Relaxed crystal structures

Zn2TaN3 (Imm2), relaxed in HSE06:
{"group": "Imm2", "cell": {"a": 9.763, "b": 3.352, "c": 4.637}, "sites": [["Ta", "2a", 0, 0, 0], ["Zn", "4c", 0.3292, 0, 0.0097], ["N", "2b", 0, 0.5, 0.2303], ["N", "4c", 0.1578, 0, 0.7592]]}

Zn2Ge5N8 (P-42m), relaxed in HSE06:
{"group": "P-42m", "cell": {"a": 4.379, "c": 9.022}, "sites": [["Zn", "1c", 0, 0, 0.5], ["Zn", "1b", 0.5, 0.5, 0.5], ["Ge", "1d", 0.5, 0.5, 0], ["Ge", "4m", 0, 0.5, 0.2398], ["N", "4n", 0.2634, 0.2634, 0.1253], ["N", "4n", 0.2457, 0.2457, 0.6435]]}

ZnGeN2 (C222), relaxed in HSE06:
{"group": "C222", "cell": {"a": 13.116, "b": 4.587, "c": 4.515}, "sites": [["Zn", "2a", 0, 0, 0], ["Ge", "2c", 0.5, 0, 0.5], ["Zn", "4f", 0.1689, 0, 0.5], ["Ge", "4e", 0.3342, 0, 0], ["N", "8l", 0.084, 0.2789, 0.2557], ["N", "4k", 0.25, 0.25, 0.7869]]}
